Relaxed surfaces of Zr2SnO5 (P21/c)

Miller indices refer to the conventional cell with roughly a = 15.4 Å, b = 5.3 Å, c = 5.1 Å, beta = 90.3°. A slab's termination, or an adsorbate's site, needn't be the most stable one. Unless it was free, the lattice is the bulk crystal's, which may come from another functional.

A (100) slab (20 O, 4 Sn and 8 Zr atoms), relaxed in r2SCAN:
32
Lattice="5.1614 0 0 0 5.2822 0 0 0 27.4263" pbc="T T F"
Sn 1.269 2.759 7.492
Sn 3.85 5.164 7.492
O 2.523 1.205 8.494
O 5.104 1.436 8.494
O 2.544 3.915 8.842
O 5.125 4.009 8.842
Zr 1.234 0.154 9.855
Zr 3.814 2.487 9.855
O 4.523 0.684 10.827
O 1.942 1.958 10.827
O 4.543 3.33 11.569
O 1.963 4.594 11.569
Zr 1.277 2.816 12.551
Zr 3.858 5.107 12.551
O 0.015 1.261 13.497
O 2.596 1.38 13.497
O 2.566 3.902 13.929
O 5.146 4.021 13.929
Zr 1.304 0.175 14.875
Zr 3.884 2.466 14.875
O 3.199 0.688 15.858
O 0.618 1.953 15.858
O 3.219 3.325 16.599
O 0.638 4.599 16.599
Zr 1.347 2.795 17.571
Zr 3.928 5.128 17.571
O 0.037 1.274 18.585
O 2.618 1.367 18.585
O 0.057 3.846 18.933
O 2.638 4.077 18.933
Sn 1.312 0.118 19.934
Sn 3.892 2.523 19.934
